Relaxed point defects in Be4Te3Se (P-4m2)

Each is one defect in a periodic cell, named by the atoms that it adds and removes. Nearby atoms may have rearranged, and its site needn't be the most stable one. Unless it was free, the lattice is the bulk crystal's, which may come from another functional.

Sb in place of one Te atom (Be64SbSe16Te47, charge -1), relaxed in r2SCAN:
128
Lattice="7.84 7.84 -11.0489 7.84 -7.84 -11.0489 -7.84 7.84 -11.0489" pbc="T T T"
Te 5.88 5.883 -30.282
Te 9.799 5.877 -30.274
Te 5.872 9.8 -30.286
Be 5.886 7.851 -28.836
Se 7.829 7.832 -27.618
Be 3.916 5.883 -26.402
Be 7.829 5.892 -26.411
Be 3.917 9.8 -26.406
Te 5.875 5.881 -24.969
Te 5.875 9.8 -24.971
Be 1.959 3.918 -23.513
Be 5.869 3.927 -23.53
Be 9.8 3.926 -23.536
Be 1.959 7.839 -23.533
Be 5.873 7.842 -23.536
Be 1.959 11.76 -23.532
Te 3.927 0.006 -22.103
Te 15.671 0.007 -22.1
Te 3.928 3.918 -22.104
Te 7.841 3.919 -22.1
Te 11.758 3.92 -22.101
Te 3.917 7.836 -22.101
Te 7.838 7.839 -22.106
Be 0.014 5.867 -20.661
Be 3.907 5.868 -20.66
Be 7.835 5.879 -20.661
Be 0.004 9.799 -20.666
Be 3.917 9.8 -20.669
Be 0.012 13.732 -20.66
Be 0.042 1.961 -20.622
Be 3.879 1.961 -20.626
Be 7.834 1.958 -20.647
Be 11.764 1.96 -20.648
Te 5.878 -1.957 -19.233
Te 9.8 -1.959 -19.233
Sb 1.962 1.958 -19.236
Te 5.885 1.959 -19.235
Te 9.799 1.96 -19.231
Te -1.958 5.877 -19.233
Te 1.96 5.885 -19.224
Te 5.878 5.879 -19.232
Te -1.961 9.8 -19.237
Te 1.961 9.8 -19.238
Be 5.871 0.01 -17.786
Be 9.799 0.002 -17.785
Be 1.956 0.051 -17.825
Be -1.953 3.908 -17.787
Be 1.962 3.868 -17.828
Be 5.872 3.909 -17.788
Be 9.8 3.918 -17.786
Be -1.959 7.836 -17.794
Be 1.96 7.836 -17.805
Be 5.878 7.838 -17.793
Be -1.959 11.763 -17.794
Be 1.96 11.764 -17.806
Se 3.93 -0.006 -16.568
Se 7.842 -0.001 -16.574
Se 11.758 -0.001 -16.574
Se -0.009 3.929 -16.571
Se 3.929 3.928 -16.571
Se 7.842 3.921 -16.576
Se -0.001 7.837 -16.575
Se 3.921 7.838 -16.575
Se -0.001 11.762 -16.577
Be 7.843 -1.957 -15.353
Be 3.929 -1.947 -15.363
Be -0.007 1.962 -15.377
Be 3.925 1.96 -15.375
Be 7.841 1.96 -15.358
Be -3.923 5.876 -15.353
Be -0.009 5.866 -15.361
Be 3.929 5.867 -15.362
Be 7.842 5.876 -15.352
Be -3.923 9.8 -15.353
Be -0.004 9.8 -15.363
Be 3.922 9.8 -15.361
Te 1.959 -1.955 -13.928
Te 5.882 -1.96 -13.921
Te 9.799 -1.964 -13.915
Te 1.958 1.96 -13.934
Te 5.883 1.96 -13.921
Te 9.798 1.96 -13.92
Te -1.964 5.879 -13.92
Te 1.96 5.874 -13.925
Te 5.881 5.879 -13.92
Te -1.961 9.8 -13.922
Te 1.959 9.8 -13.923
Te 5.879 9.798 -13.921
Be 5.891 -3.914 -12.481
Be 1.96 0.006 -12.495
Be 5.886 0.001 -12.488
Be -1.966 3.918 -12.487
Be 1.958 3.913 -12.493
Be 5.885 3.918 -12.486
Be -5.881 7.84 -12.465
Be -1.973 7.833 -12.482
Be 1.961 7.834 -12.487
Be 5.893 7.832 -12.48
Te 7.828 -3.927 -11.054
Te 3.92 0 -11.056
Te 7.841 -0.003 -11.051
Te -3.923 3.925 -11.051
Te -0.002 3.92 -11.054
Te 3.918 3.921 -11.056
Te 0 7.84 -11.055
Te 3.919 7.84 -11.052
Te 7.84 3.923 -11.05
Be 3.925 -1.96 -9.612
Be -0.002 1.959 -9.617
Be 3.921 1.96 -9.618
Be -3.933 5.893 -9.611
Be -0.004 5.882 -9.612
Be 3.924 5.88 -9.612
Te 1.96 -1.96 -8.184
Te -1.961 1.961 -8.189
Te 1.96 1.959 -8.187
Be 1.959 -0.001 -6.741
Be -1.963 3.923 -6.745
Be 1.959 3.92 -6.743
Se 3.918 -3.919 -5.526
Se 0 -0.002 -5.525
Se 3.919 -0.001 -5.526
Se -3.919 3.922 -5.526
Se 0 3.921 -5.527
Se 3.919 3.921 -5.527
Be 0.001 1.96 -4.303
Te 1.959 -1.957 -2.868
Te 1.959 1.96 -2.87

Sb in place of one Te atom (Be64SbSe16Te47, atomic moments summing to 0.6 μB), relaxed in r2SCAN:
128
Lattice="7.84 7.84 -11.0489 7.84 -7.84 -11.0489 -7.84 7.84 -11.0489" pbc="T T T"
Te 5.889 5.884 -30.282
Te 9.807 5.87 -30.269
Be 5.899 7.838 -28.834
Se 7.831 7.828 -27.604
Be 3.922 5.885 -26.411
Be 7.839 5.879 -26.401
Be 3.922 9.802 -26.409
Te 5.877 5.88 -24.969
Te 5.875 9.799 -24.964
Be 1.962 3.926 -23.552
Be 5.88 3.92 -23.547
Be 9.801 3.921 -23.533
Be 1.958 7.843 -23.538
Be 5.877 7.837 -23.531
Be 1.961 11.76 -23.537
Te 11.771 0.005 -22.097
Te 3.918 3.927 -22.112
Te 7.834 3.917 -22.096
Te 3.914 7.835 -22.102
Te 0.006 11.768 -22.098
Te 3.917 11.756 -22.099
Be 0.049 1.965 -20.733
Be 3.871 1.957 -20.735
Be 7.817 1.958 -20.67
Be 11.781 1.963 -20.671
Be 0.007 5.891 -20.656
Be 3.905 5.878 -20.656
Be 7.832 5.88 -20.657
Be 0.004 9.806 -20.664
Be 3.914 9.794 -20.664
Be 0.016 13.726 -20.655
Te 5.875 -1.963 -19.232
Te 9.802 -1.961 -19.232
Te -1.903 1.964 -19.229
Sb 1.962 1.957 -19.172
Te 5.822 1.955 -19.228
Te 9.799 1.96 -19.234
Te -1.958 5.885 -19.233
Te 1.956 5.893 -19.219
Te 5.87 5.877 -19.232
Te -1.956 9.805 -19.233
Te 1.959 9.801 -19.231
Te 5.874 9.797 -19.233
Be 1.973 0.007 -17.788
Be 5.868 -0.009 -17.783
Be 9.804 -0.002 -17.79
Be -1.948 3.928 -17.785
Be 1.943 3.911 -17.791
Be 5.862 3.921 -17.785
Be 9.795 3.921 -17.791
Be -1.961 7.844 -17.792
Be 1.957 7.846 -17.792
Be 5.874 7.838 -17.791
Be -1.954 11.763 -17.791
Be 1.963 11.756 -17.793
Se 3.929 -0.011 -16.559
Se 7.84 0.001 -16.585
Se 11.766 0.006 -16.582
Se -0.01 3.933 -16.559
Se 3.928 3.932 -16.56
Se 7.835 3.914 -16.581
Se 11.76 3.918 -16.587
Se -0.005 7.843 -16.573
Se 3.919 7.841 -16.571
Se 7.837 7.837 -16.578
Se 0.001 11.759 -16.571
Be 3.925 -1.959 -15.356
Be 7.84 -1.957 -15.362
Be -0.005 1.958 -15.357
Be 3.924 1.964 -15.358
Be 7.838 1.957 -15.359
Be -3.917 5.875 -15.364
Be -0.006 5.88 -15.354
Be 3.92 5.879 -15.354
Be 7.837 5.874 -15.363
Be -3.919 9.802 -15.365
Be 0.002 9.8 -15.362
Be 3.919 9.8 -15.362
Te 1.963 -1.962 -13.917
Te 5.884 -1.956 -13.919
Te 9.8 -1.956 -13.928
Te 1.96 1.96 -13.924
Te 5.884 1.963 -13.916
Te 9.801 1.962 -13.925
Te -1.963 5.878 -13.917
Te 1.958 5.882 -13.915
Te 5.881 5.88 -13.921
Te 9.802 5.876 -13.932
Te -1.96 9.797 -13.923
Te 1.961 9.801 -13.913
Be 5.881 -3.913 -12.496
Be 1.957 0.001 -12.487
Be 5.883 0.004 -12.484
Be -1.964 3.917 -12.483
Be 1.962 3.917 -12.486
Be 5.885 3.923 -12.482
Be -5.881 7.833 -12.506
Be -1.957 7.835 -12.496
Be 1.961 7.84 -12.484
Be 5.884 7.839 -12.499
Te 7.844 -3.904 -11.061
Te 3.92 0.002 -11.055
Te 7.842 0.006 -11.051
Te -0.001 3.919 -11.053
Te -3.923 7.828 -11.065
Te 3.928 -3.918 -11.046
Te -0.001 0 -11.049
Te 3.923 3.923 -11.05
Te -0.004 7.838 -11.045
Be 3.921 -1.954 -9.61
Be -0.004 1.96 -9.612
Be 3.923 1.961 -9.613
Be -3.927 5.872 -9.609
Be -0.002 5.874 -9.608
Be 3.927 5.882 -9.609
Te 1.958 -1.958 -8.184
Te 1.96 1.959 -8.186
Be 1.959 0.001 -6.741
Be -1.961 3.917 -6.743
Be 1.961 3.918 -6.743
Se 3.919 0 -5.527
Se -3.916 3.918 -5.523
Se 0.001 3.921 -5.528
Se 3.922 3.924 -5.531
Be -0.001 1.959 -4.315
Te -1.96 1.964 -2.872
Te 1.961 1.96 -2.88
Te 0.007 -0.003 -0.015

As in place of one Se atom (AsBe64Se15Te48, charge -1), relaxed in r2SCAN:
128
Lattice="7.84 7.84 -11.0489 7.84 -7.84 -11.0489 -7.84 7.84 -11.0489" pbc="T T T"
Te 5.874 5.883 -30.287
Te 5.874 9.795 -30.285
Be 5.955 7.838 -28.798
Se 3.923 3.925 -27.623
Se 3.924 11.754 -27.624
Be 3.931 5.895 -26.401
Be 7.839 5.953 -26.444
Be 3.93 9.784 -26.4
Te 5.882 5.877 -24.964
Te 9.796 5.876 -24.964
Be 1.959 3.924 -23.53
Be 5.874 3.933 -23.537
Be 9.806 3.932 -23.537
Be 1.959 7.838 -23.531
Be 5.875 7.839 -23.544
Be 1.959 11.754 -23.53
Te 3.92 3.92 -22.099
Te 7.84 3.921 -22.099
Te 3.917 7.839 -22.098
Be 3.91 1.964 -20.657
Be 7.842 1.963 -20.656
Be 11.773 1.965 -20.656
Be 0 5.878 -20.66
Be 3.915 5.88 -20.662
Be 7.84 5.882 -20.663
Be 0.001 9.8 -20.66
Be 3.916 9.798 -20.662
Be 0 1.962 -20.646
Be 0.001 13.716 -20.646
Te 1.967 -1.957 -19.237
Te 5.88 -1.961 -19.228
Te 9.802 -1.961 -19.228
Te 1.966 1.957 -19.238
Te 5.88 1.961 -19.229
Te 9.803 1.961 -19.228
Te -1.958 5.879 -19.231
Te 1.959 5.879 -19.232
Te 5.879 5.882 -19.231
Te -1.958 9.801 -19.231
Te 1.96 9.799 -19.232
Te 5.879 9.798 -19.231
Be 1.885 0 -17.752
Be 5.869 0 -17.774
Be 9.81 0 -17.773
Be -1.946 3.907 -17.793
Be 1.946 3.908 -17.792
Be 5.874 3.919 -17.787
Be 9.805 3.919 -17.788
Be -1.957 7.84 -17.794
Be 1.956 7.839 -17.794
Be 5.877 7.839 -17.788
Be -1.946 11.772 -17.792
Be 1.946 11.77 -17.793
Se 3.916 -3.914 -16.573
Se 7.84 -3.918 -16.574
As 0.001 0 -16.575
Se 3.926 -0.001 -16.578
Se 7.84 0 -16.575
Se 11.754 0 -16.578
Se 0.001 3.925 -16.572
Se 3.917 3.914 -16.573
Se 7.84 3.918 -16.574
Se -3.918 7.839 -16.573
Se 0 7.84 -16.574
Se 3.918 7.84 -16.573
Se 0.001 11.753 -16.572
Be 7.841 -1.956 -15.35
Be 3.91 -1.945 -15.35
Be 0.001 1.885 -15.394
Be 3.911 1.943 -15.351
Be 7.841 1.956 -15.351
Be -3.918 5.872 -15.357
Be 0 5.869 -15.37
Be 3.92 5.873 -15.357
Be 7.841 5.877 -15.355
Be -3.919 9.806 -15.357
Be 0 9.809 -15.369
Be 3.92 9.807 -15.357
Te 5.882 -1.961 -13.918
Te 9.801 -1.96 -13.919
Te -1.958 1.962 -13.915
Te 1.958 1.963 -13.914
Te 5.882 1.959 -13.918
Te 9.799 1.958 -13.918
Te -1.961 5.877 -13.922
Te 1.962 5.878 -13.922
Te 5.882 5.877 -13.92
Te 9.799 5.878 -13.92
Te -1.962 9.801 -13.922
Te 1.962 9.801 -13.922
Be 5.882 -3.917 -12.48
Be 1.966 -0.001 -12.496
Be 5.881 -0.001 -12.483
Be -1.965 3.905 -12.488
Be 1.967 3.906 -12.488
Be 5.882 3.914 -12.481
Be -5.883 7.839 -12.481
Be -1.962 7.839 -12.488
Be 1.963 7.839 -12.488
Be 5.884 7.839 -12.481
Te 3.92 -3.921 -11.05
Te 7.84 -3.922 -11.05
Te 0.001 -0.001 -11.054
Te -3.92 3.92 -11.051
Te 3.921 3.919 -11.051
Te 7.84 3.92 -11.05
Te -3.92 7.839 -11.054
Te 0 7.84 -11.05
Te 3.921 7.84 -11.054
Te 3.922 0.001 -11.05
Te 7.839 0 -11.049
Te 0 3.918 -11.049
Be 3.927 -1.959 -9.613
Be 0 1.955 -9.614
Be 3.927 1.959 -9.612
Be -3.93 5.874 -9.608
Be 0.001 5.876 -9.607
Be 3.931 5.874 -9.608
Te 1.962 -1.958 -8.183
Te 1.961 1.958 -8.183
Be 1.963 -0.001 -6.74
Be -1.966 3.92 -6.738
Be 1.965 3.919 -6.739
Se 0.001 0 -5.525
Be 0.001 1.962 -4.306
Te -1.958 1.961 -2.871
Te 1.959 1.962 -2.871
Te 0 -0.001 0

As in place of one Se atom (AsBe64Se15Te48, charge +1), relaxed in r2SCAN:
128
Lattice="7.84 7.84 -11.0489 7.84 -7.84 -11.0489 -7.84 7.84 -11.0489" pbc="T T T"
Te 5.861 5.877 -30.285
Te 9.785 5.888 -30.259
Te 5.86 9.802 -30.286
Be 5.94 7.839 -28.837
Se 11.746 3.921 -27.609
As 7.797 7.842 -27.604
Be 7.86 5.928 -26.465
Be 3.922 5.892 -26.426
Be 3.923 9.789 -26.425
Te 5.867 5.881 -24.959
Te 5.869 9.8 -24.959
Te 9.788 5.871 -24.948
Be 1.957 3.922 -23.537
Be 5.879 3.923 -23.543
Be 9.796 3.922 -23.532
Be 1.96 7.84 -23.543
Be 5.882 7.84 -23.545
Be 1.957 11.759 -23.537
Te 3.903 -0.001 -22.085
Te 7.825 0 -22.084
Te 11.742 0 -22.09
Te 15.667 0.001 -22.088
Te -0.002 3.92 -22.091
Te 3.911 3.92 -22.088
Te 7.828 3.919 -22.085
Te 11.753 3.923 -22.092
Te 3.914 7.84 -22.092
Te 7.835 7.841 -22.084
Te -0.002 11.761 -22.091
Te 3.911 11.762 -22.089
Be -0.008 1.963 -20.656
Be 3.911 1.961 -20.661
Be 7.825 1.96 -20.656
Be 11.749 1.966 -20.666
Be -0.004 5.881 -20.662
Be 3.915 5.881 -20.66
Be 7.831 5.88 -20.657
Be -0.005 9.8 -20.662
Be 3.915 9.8 -20.66
Be -0.008 13.719 -20.656
Te 5.86 -1.958 -19.211
Te 9.784 -1.96 -19.223
Te 1.946 1.953 -19.21
Te 5.861 1.96 -19.211
Te 9.785 1.96 -19.224
Te -1.967 5.88 -19.228
Te 1.953 5.881 -19.224
Te 5.871 5.878 -19.219
Te 9.795 5.883 -19.224
Te -1.969 9.801 -19.229
Te 1.954 9.799 -19.225
Te 5.871 9.802 -19.218
Be 1.938 -0.001 -17.752
Be 5.866 0.001 -17.775
Be 9.797 0 -17.786
Be -1.958 3.916 -17.795
Be 1.948 3.919 -17.785
Be 5.867 3.921 -17.776
Be 9.792 3.92 -17.789
Be -1.968 7.841 -17.796
Be 1.953 7.84 -17.787
Be 5.868 7.84 -17.784
Be -1.958 11.763 -17.795
Be 1.948 11.762 -17.786
Se 7.83 -3.919 -16.568
Se 3.904 0.001 -16.551
Se 7.827 0 -16.565
Se 11.746 0.001 -16.582
Se -0.011 3.934 -16.566
Se 3.907 3.919 -16.561
Se 7.831 3.92 -16.567
Se 11.752 3.918 -16.576
Se -0.011 7.84 -16.573
Se 3.911 7.841 -16.564
Se 7.829 7.841 -16.567
Se -0.01 11.747 -16.567
Be 7.834 -1.96 -15.36
Be 0.021 1.913 -15.414
Be 7.835 1.96 -15.36
Be -3.928 5.877 -15.366
Be -0.008 5.879 -15.37
Be 3.906 5.88 -15.356
Be 7.829 5.88 -15.357
Be -3.928 9.803 -15.366
Be -0.008 9.801 -15.372
Be 3.906 9.8 -15.355
Be 3.91 -1.96 -15.348
Be 3.909 1.96 -15.348
Te 5.877 -1.962 -13.905
Te 9.797 -1.96 -13.913
Te 1.947 1.971 -13.899
Te 5.876 1.965 -13.906
Te 9.798 1.961 -13.913
Te -1.973 5.882 -13.913
Te 1.945 5.88 -13.908
Te 5.869 5.884 -13.912
Te 9.792 5.879 -13.913
Te -1.972 9.798 -13.913
Te 1.944 9.801 -13.908
Te 5.869 9.798 -13.911
Be 5.877 -3.922 -12.483
Be 1.954 0 -12.495
Be 5.876 0.001 -12.488
Be -1.961 3.917 -12.495
Be 1.956 3.919 -12.482
Be 5.877 3.924 -12.483
Be -5.896 7.84 -12.489
Be -1.969 7.84 -12.49
Be 1.948 7.84 -12.489
Be 5.865 7.84 -12.482
Te 3.914 -0.001 -11.045
Te 7.839 0 -11.046
Te -0.013 3.923 -11.036
Te 3.913 3.919 -11.044
Be 3.915 -1.957 -9.614
Be -0.009 1.962 -9.608
Be 3.914 1.957 -9.616
Be -3.93 5.879 -9.611
Be -0.016 5.88 -9.607
Be 3.91 5.874 -9.616
Te 1.955 1.958 -8.175
Be 1.95 0 -6.737
Be -1.974 3.919 -6.728
Be 1.952 3.92 -6.74
Se 3.913 0.001 -5.524
Se 3.911 3.922 -5.527
Be -0.011 1.961 -4.308
Te 1.952 1.962 -2.864

As in place of one Se atom (AsBe64Se15Te48, atomic moments summing to 0.6 μB), relaxed in r2SCAN:
128
Lattice="7.84 7.84 -11.0489 7.84 -7.84 -11.0489 -7.84 7.84 -11.0489" pbc="T T T"
Te 7.834 7.84 -33.133
Te 5.86 5.879 -30.284
Te 9.783 5.893 -30.251
Te 5.859 9.8 -30.285
Be 5.891 7.84 -28.803
Se 11.756 3.918 -27.613
As 7.784 7.839 -27.612
Be 7.869 5.889 -26.47
Be 3.924 5.887 -26.413
Be 3.926 9.792 -26.412
Te 5.884 5.885 -24.984
Te 9.789 5.869 -24.965
Be 5.883 7.84 -23.555
Be 1.955 3.919 -23.529
Be 5.883 3.927 -23.544
Be 9.802 3.923 -23.531
Be 1.963 7.84 -23.536
Be 1.956 11.76 -23.529
Te 3.906 -0.001 -22.091
Te -0.004 3.916 -22.09
Te 3.915 3.921 -22.096
Te 7.831 3.918 -22.097
Te 11.753 3.92 -22.098
Te 0.002 7.84 -22.096
Te 3.922 7.839 -22.101
Te 7.836 7.84 -22.105
Te -0.003 11.763 -22.091
Te 3.916 11.76 -22.095
Be 3.912 1.958 -20.653
Be 7.833 1.96 -20.655
Be 11.758 1.965 -20.658
Be 0.001 5.879 -20.657
Be 3.919 5.881 -20.659
Be 7.836 5.883 -20.664
Be 0.001 9.801 -20.656
Be 3.919 9.799 -20.66
Be -0.009 1.958 -20.64
Be -0.009 13.721 -20.64
Te 5.866 -1.96 -19.223
Te 9.789 -1.962 -19.229
Te 1.946 1.949 -19.204
Te 5.866 1.961 -19.222
Te 9.789 1.961 -19.229
Te -1.964 5.881 -19.234
Te 1.96 5.881 -19.228
Te 5.878 5.88 -19.228
Te 9.796 5.882 -19.233
Te -1.963 9.797 -19.234
Te 1.961 9.798 -19.228
Te 5.877 9.8 -19.228
Be 5.879 0 -17.775
Be 9.788 -0.001 -17.783
Be -1.961 3.913 -17.796
Be 1.955 3.919 -17.783
Be 5.873 3.922 -17.781
Be 9.797 3.922 -17.788
Be -1.965 7.839 -17.791
Be 1.958 7.84 -17.785
Be 5.875 7.84 -17.785
Be -1.961 11.765 -17.796
Be 1.955 11.76 -17.784
Be 1.962 0.001 -17.712
Se 3.933 0.001 -16.55
Se 7.833 0 -16.565
Se 11.73 0 -16.579
Se -0.006 3.947 -16.575
Se 3.916 3.922 -16.565
Se 7.836 3.921 -16.572
Se 11.757 3.918 -16.576
Se -0.005 7.84 -16.575
Se 3.918 7.84 -16.567
Se 7.836 7.84 -16.571
Se -0.006 11.733 -16.577
Be 7.839 -1.962 -15.352
Be 0.031 1.952 -15.422
Be 7.84 1.961 -15.352
Be -3.928 5.877 -15.358
Be -0.003 5.888 -15.36
Be 7.835 5.879 -15.353
Be -3.928 9.802 -15.358
Be -0.003 9.793 -15.36
Be 3.917 -1.964 -15.339
Be 3.918 1.965 -15.338
Be 3.917 5.88 -15.349
Be 3.917 9.799 -15.349
Te 5.881 -1.962 -13.911
Te 9.8 -1.962 -13.915
Te -1.953 1.954 -13.937
Te 1.949 1.97 -13.916
Te 5.882 1.962 -13.911
Te 9.8 1.962 -13.916
Te -1.971 5.878 -13.919
Te 1.953 5.879 -13.915
Te 5.877 5.881 -13.912
Te 9.794 5.88 -13.914
Te -1.971 9.8 -13.918
Te 1.953 9.8 -13.915
Te 5.878 9.798 -13.911
Be 5.879 -3.921 -12.477
Be 1.956 -0.001 -12.501
Be 5.88 0 -12.481
Be -1.957 3.912 -12.495
Be 1.962 3.917 -12.481
Be 5.879 3.921 -12.476
Be -5.893 7.839 -12.479
Be -1.968 7.839 -12.485
Be 1.956 7.839 -12.481
Be 5.877 7.839 -12.474
Te 3.913 0 -11.055
Te 3.913 3.919 -11.05
Te -0.01 3.921 -11.049
Te -0.014 7.839 -11.047
Te 3.911 7.839 -11.048
Be 3.918 -1.958 -9.615
Be -0.005 1.957 -9.614
Be 3.918 1.958 -9.614
Be -3.93 5.882 -9.602
Be -0.007 5.878 -9.606
Be 3.919 5.873 -9.607
Te 1.955 1.958 -8.185
Be 1.956 0 -6.74
Be -1.967 3.918 -6.733
Be 1.956 3.917 -6.74
Se 3.916 0 -5.524
Se -0.004 3.92 -5.523
Se 3.916 3.92 -5.527
Be -0.005 1.96 -4.304
Te 1.954 1.959 -2.865

Sn in place of one Se atom (Be32Se7SnTe24, charge -2), relaxed in r2SCAN:
64
Lattice="-7.84 -7.84 0 7.84 -7.84 0 0 -7.84 11.0489" pbc="T T T"
Te -3.916 -11.756 0.002
Te 0.002 -11.764 0.007
Te 3.92 -11.753 -0.001
Te -7.837 -7.839 0.005
Te 0.007 -3.913 0.001
Be -3.92 -9.811 1.42
Be 0.003 -9.793 1.426
Be 3.924 -9.815 1.42
Be -3.921 -5.864 1.413
Be 0.001 -5.876 1.431
Be 3.923 -5.86 1.417
Be 0.003 -13.719 1.456
Be -0.002 -1.96 1.454
Te -1.986 -13.706 2.84
Te 1.995 -13.704 2.844
Te -5.851 -9.804 2.843
Te 5.854 -9.798 2.846
Te -1.955 -9.798 2.858
Te 1.965 -9.797 2.859
Te -1.962 -5.88 2.858
Te 1.966 -5.879 2.861
Be -2.011 -15.672 4.286
Be 2.015 -15.675 4.284
Be -1.95 -11.766 4.3
Be 1.95 -11.763 4.303
Be -5.89 -11.749 4.3
Be 5.896 -11.748 4.296
Be -1.949 -7.839 4.315
Be 1.948 -7.838 4.319
Sn 0.003 -15.679 5.518
Se -3.918 -11.758 5.526
Se 3.928 -11.758 5.518
Se 0 -11.696 5.532
Se -3.86 -7.833 5.514
Se 0.001 -7.839 5.518
Se 3.867 -7.84 5.514
Se 0.005 -3.975 5.534
Be -3.903 -13.732 6.74
Be -0.003 -13.665 6.745
Be 3.909 -13.727 6.741
Be -3.928 -9.783 6.737
Be 0.005 -9.779 6.722
Be 3.932 -9.786 6.74
Be 0.005 -5.895 6.719
Be -0.002 -17.69 6.752
Te -1.964 -17.676 8.203
Te 1.969 -17.674 8.196
Te -5.875 -13.713 8.18
Te -1.959 -13.676 8.204
Te 1.96 -13.687 8.196
Te 5.887 -13.717 8.179
Te -1.954 -9.799 8.179
Te 1.964 -9.796 8.187
Be -1.979 -19.603 9.625
Be 1.978 -19.596 9.62
Be -5.879 -15.672 9.606
Be -1.954 -15.676 9.574
Be 1.962 -15.68 9.577
Be 5.88 -15.678 9.606
Be -1.98 -11.75 9.627
Be 1.984 -11.761 9.617
Te -3.908 -15.681 11.035
Te 0.005 -15.671 11.032
Te 3.918 -15.679 11.038

Sn in place of one Se atom (Be32Se7SnTe24, charge +2), loosely relaxed in r2SCAN:
64
Lattice="-7.84 -7.84 0 7.84 -7.84 0 0 -7.84 11.0489" pbc="T T T"
Te 0.005 -11.769 0.004
Te -7.835 -7.841 0
Te 0.002 -7.843 0.005
Te -3.908 -3.94 0.027
Te 0.011 -3.919 0.005
Be -0.017 -13.744 1.441
Be -3.895 -9.789 1.411
Be -0.002 -9.813 1.425
Be 3.902 -9.792 1.42
Be -3.909 -5.91 1.444
Be -0.011 -5.875 1.428
Be 3.891 -5.876 1.392
Be -0.004 -1.942 1.437
Te -1.999 -13.695 2.841
Te 1.956 -9.804 2.849
Te 1.953 -5.881 2.838
Te 1.936 -13.752 2.917
Te -5.871 -9.807 2.874
Te -1.955 -9.798 2.852
Te 5.873 -9.796 2.874
Te -1.959 -5.884 2.869
Be 2.243 -15.73 4.349
Be -2.271 -15.637 4.283
Be -5.845 -11.784 4.284
Be 1.988 -11.751 4.293
Be 5.849 -11.768 4.294
Be -2.002 -11.744 4.285
Be -1.915 -7.847 4.293
Be 1.899 -7.84 4.278
Sn -0.067 -15.718 5.275
Se -3.919 -11.764 5.518
Se 3.923 -11.761 5.516
Se -0.004 -11.675 5.485
Se -0.002 -7.84 5.507
Se 3.774 -7.836 5.531
Se 0.011 -4.007 5.486
Se -3.789 -7.849 5.565
Be -3.965 -13.707 6.714
Be 3.96 -13.7 6.727
Be -3.871 -9.83 6.736
Be 3.884 -9.811 6.704
Be 0.007 -9.731 6.755
Be 0.011 -5.952 6.757
Be 0.065 -18.154 7.005
Be 0.011 -13.181 7.026
Te -1.952 -17.601 8.114
Te 2.017 -17.656 8.195
Te -5.878 -13.721 8.197
Te -1.982 -13.734 8.153
Te 1.988 -13.734 8.164
Te 5.895 -13.719 8.186
Te -1.94 -9.803 8.197
Te 1.965 -9.797 8.184
Be -1.934 -19.618 9.61
Be -5.876 -15.682 9.62
Be -1.928 -15.68 9.619
Be 1.939 -15.688 9.629
Be 5.881 -15.68 9.622
Be -1.949 -11.737 9.641
Be 1.966 -11.729 9.624
Be 1.976 -19.638 9.652
Te -3.906 -19.583 11.027
Te -3.908 -15.678 11.038
Te 3.919 -15.681 11.032

Sn in place of one Se atom (Be32Se7SnTe24, charge +4), loosely relaxed in r2SCAN:
64
Lattice="-7.84 -7.84 0 7.84 -7.84 0 0 -7.84 11.0489" pbc="T T T"
Te -0.012 -11.769 0.006
Te -0.002 -7.839 0.009
Te -0.012 -3.907 0.008
Be -0.007 -13.763 1.416
Be -3.902 -9.79 1.411
Be -0.005 -9.808 1.425
Be 3.903 -9.804 1.402
Be -3.899 -5.885 1.409
Be -0.007 -5.869 1.426
Be 3.902 -5.87 1.4
Be -0.008 -1.909 1.412
Te -1.962 -9.803 2.839
Te 1.954 -9.804 2.831
Te -1.964 -5.873 2.842
Te 1.955 -5.867 2.829
Te -1.955 -13.698 2.86
Te 1.941 -13.698 2.882
Te -5.905 -9.817 2.881
Te 5.887 -9.814 2.859
Be -2.605 -15.677 3.929
Be 2.486 -15.678 4.012
Be -1.878 -7.839 4.243
Be 1.881 -7.835 4.248
Be -5.843 -11.793 4.295
Be 5.836 -11.78 4.288
Be -2.001 -11.733 4.288
Be 1.996 -11.721 4.293
Se -3.915 -11.759 5.5
Se 3.923 -11.757 5.5
Se -0.004 -11.638 5.48
Se -3.815 -7.835 5.524
Se 0.001 -7.837 5.49
Se 3.797 -7.836 5.518
Se -0.004 -4.037 5.477
Sn 0.333 -15.675 6.241
Be -3.961 -13.688 6.683
Be 3.986 -13.677 6.69
Be -3.854 -9.836 6.685
Be 3.879 -9.826 6.68
Be 0.001 -9.707 6.734
Be 0.002 -5.965 6.731
Be -0.006 -18.292 7.059
Be -0.008 -13.067 7.057
Te -1.993 -17.596 8.144
Te 2.008 -17.616 8.142
Te 2.006 -13.735 8.145
Te -1.994 -13.754 8.15
Te -5.879 -13.734 8.16
Te 5.889 -13.725 8.174
Te -1.954 -9.791 8.172
Te 1.963 -9.782 8.16
Be -1.938 -19.65 9.619
Be -5.874 -15.677 9.615
Be 5.874 -15.678 9.608
Be -1.938 -11.7 9.621
Be 1.926 -19.723 9.67
Be -1.942 -15.677 9.66
Be 1.95 -15.676 9.686
Be 1.927 -11.63 9.672
Te -3.925 -15.679 11.046
Te 3.936 -15.678 11.041
Te -3.927 -11.768 11.009
Te 3.915 -11.743 11.01
Te -0.002 -7.834 11.019
